Relaxed surfaces of BaNiO2 (Cmcm)

Miller indices refer to the conventional cell with roughly a = 5.7 Å, b = 9.2 Å, c = 4.8 Å. A slab's termination, or an adsorbate's site, needn't be the most stable one. Unless it was free, the lattice is the bulk crystal's, which may come from another functional.

A (010) slab (6 Ba, 6 Ni and 12 O atoms), relaxed in r2SCAN+rVV10:
24
Lattice="4.7187 0 0 0 5.6701 0 0 0 27.8918" pbc="T T F"
Ba 1.18 0 8.032
O 3.539 1.573 8.608
O 3.539 4.098 8.608
Ni 2.366 2.835 9.308
Ni 4.712 2.835 9.308
O 1.18 1.564 10.052
O 1.18 4.106 10.052
Ba 3.539 0 10.796
Ba 1.18 2.835 12.496
O 3.539 1.255 13.215
O 3.539 4.415 13.215
Ni 0 0 13.946
Ni 2.359 0 13.946
O 1.18 1.255 14.677
O 1.18 4.415 14.677
Ba 3.539 2.835 15.396
Ba 1.18 0 17.096
O 3.539 1.564 17.84
O 3.539 4.106 17.84
Ni 0.007 2.835 18.584
Ni 2.353 2.835 18.584
O 1.18 1.573 19.284
O 1.18 4.098 19.284
Ba 3.539 0 19.86

A (110) slab (6 Ba, 6 Ni and 12 O atoms), relaxed in r2SCAN+rVV10:
24
Lattice="4.7187 0 0 0 5.4151 0 0 0 28.7929" pbc="T T F"
O 3.539 0.011 8.131
Ba 3.539 2.592 8.078
O 1.18 1.339 8.876
Ni 0.005 0.003 9.536
Ni 2.354 0.003 9.536
O 3.539 4.088 10.204
O 1.18 5.395 11.01
Ba 1.18 2.708 11.267
Ba 3.539 5.162 12.703
O 3.539 2.481 12.942
O 1.18 3.743 13.738
Ni 0 2.447 14.396
Ni 2.359 2.447 14.396
O 3.539 1.15 15.054
O 1.18 2.412 15.85
Ba 1.18 5.147 16.09
Ba 3.539 2.185 17.526
O 3.539 4.913 17.782
O 1.18 0.805 18.589
Ni 2.364 4.89 19.257
Ni 4.714 4.89 19.257
O 3.539 3.554 19.917
Ba 1.18 2.301 20.715
O 1.18 4.882 20.662

A (111) slab (16 Ba, 16 Ni and 32 O atoms), relaxed in r2SCAN+rVV10 with the first 22 atoms held:
64
Lattice="7.1825 0 0 -3.6889 10.1825 0 0 0 29.3023" pbc="T T F"
O 0.465 4.558 12.912
O -1.38 9.649 12.912
Ni 3.1 1.123 13.283
Ni 1.256 6.214 13.283
O 3.891 2.779 13.655
O 2.046 7.87 13.655
Ba -1.559 4.914 14.651
Ba -3.403 10.005 14.651
O -0.787 2.34 14.799
O -2.631 7.431 14.799
Ni 4.65 1.685 14.971
Ni 2.806 6.776 14.971
O 2.904 1.03 15.143
O 1.06 6.121 15.143
Ba 1.832 3.546 15.291
Ba -0.013 8.638 15.291
O 5.409 0.59 16.287
O 3.565 5.681 16.287
Ni 6.2 2.246 16.659
Ni 4.356 7.337 16.659
O -0.192 3.902 17.031
O -2.036 8.993 17.031
O 0.127 0 8.032
Ni 3.884 4.439 8.142
O -1.695 5.386 8.097
Ba -2.143 7.952 8.117
O 2.187 3.964 8.199
O 0.215 8.959 8.248
Ni 1.952 9.365 8.169
Ba 2.484 1.481 8.426
Ba 0.926 6.123 8.659
O 2.729 8.471 9.515
O 4.517 3.595 9.558
Ni 5.268 5.228 9.942
Ni 3.462 10.174 9.882
O 0.814 1.619 10.289
O -1.044 6.846 10.344
Ba 0.678 8.913 11.251
O 3.291 1.222 11.417
Ba 2.567 3.798 11.366
O 1.447 6.304 11.418
Ni 1.551 0.543 11.582
Ni -0.304 5.674 11.622
Ba 5.914 2.443 11.774
O 5.13 5.044 11.811
O 3.277 10.091 11.755
Ba 4.08 7.543 11.987
Ba 3.311 0.898 17.981
O 2.335 3.417 18.125
Ba 1.492 5.969 18.051
Ni 0.557 2.799 18.368
O 0.429 8.518 18.415
O 5.979 2.152 18.484
Ba 4.935 4.62 18.549
O 4.098 7.267 18.5
Ni -1.35 7.948 18.47
Ba 3.113 9.893 18.786
O 1.379 1.747 19.634
O -0.765 6.811 19.793
Ni 2.321 3.314 19.92
Ni 0.689 7.951 20.124
O 3.043 4.877 20.353
O 2.17 8.596 20.784
Ba 3.996 6.971 21.134

A (131) slab (20 Ba, 20 Ni and 40 O atoms), relaxed in r2SCAN+rVV10 with the first 32 atoms held:
80
Lattice="7.3767 0 0 -1.6786 14.2667 0 0 0 27.5291" pbc="T T F"
Ni 2.179 4.367 11.925
Ni 1.34 11.5 11.925
Ba 0.755 1.366 12.592
O 5.404 2.421 12.6
O 3.894 4.766 12.561
Ba -0.085 8.499 12.592
O 4.564 9.555 12.6
O 3.055 11.899 12.561
Ni 3.688 2.984 13.098
Ni 2.849 10.117 13.098
O 3.482 1.202 13.634
O 1.973 3.546 13.595
Ba 6.622 4.602 13.604
O 2.643 8.335 13.634
O 1.134 10.68 13.595
Ba 5.783 11.735 13.604
Ni 5.198 1.601 14.271
Ni 4.358 8.734 14.271
O 6.913 2 14.907
Ba 2.934 5.733 14.937
O 0.206 6.788 14.946
O 6.074 9.133 14.907
Ba 2.094 12.866 14.937
O -0.633 13.922 14.946
Ni 6.707 0.218 15.443
Ni 5.867 7.351 15.443
O 4.991 0.78 15.941
Ba 2.264 1.836 15.949
O 4.152 7.914 15.941
Ba 1.425 8.969 15.949
O 5.661 5.569 15.98
O 4.822 12.702 15.98
O -0.771 8.314 8.046
Ba 2.264 6.817 8.135
Ni 4.812 8.59 8.293
O 7.07 1.4 8.407
Ni 5.305 1.262 8.538
O 4.157 2.592 8.508
O 3.14 9.17 8.626
Ba 1.747 2.654 8.996
O 4.768 6.944 8.987
Ba 0.797 10.136 8.983
O 4.016 13.817 9.097
Ni 6.492 7.295 9.587
Ni 7.287 0.167 9.748
O 2.393 5.192 10.226
O 0.892 7.557 10.158
Ba 4.246 11.399 10.184
O 1.718 0.451 10.299
Ba 5.259 4.039 10.264
O 1.575 12.288 10.287
Ni 0.667 5.757 10.695
Ni -0.15 12.889 10.72
O 6.337 6.324 11.202
O -0.358 11.079 11.228
Ba 4.333 0.179 11.261
O 0.486 3.981 11.253
O 5.536 13.386 11.317
Ba 3.706 7.295 11.416
Ni 0.055 5.872 16.605
Ni -0.839 13.132 16.64
Ba 5.931 3.143 17.173
O 1.788 6.16 17.227
O 0.872 13.561 17.309
Ba 5.249 10.136 17.409
O 3.41 3.956 17.548
O 2.391 11.187 17.469
Ni 1.608 4.422 17.903
Ni 0.666 11.776 17.937
O -0.125 4.959 18.169
Ba 3.446 13.497 18.184
Ba 4.148 6.548 18.278
O 0.408 10.015 18.293
O -1.085 12.414 18.326
O 1.497 2.613 18.445
Ni 2.214 9.773 18.623
Ni 3.305 2.515 18.729
O 3.7 8.938 19.007
O 3.914 1.084 19.549
Ba 1.597 0.235 19.574
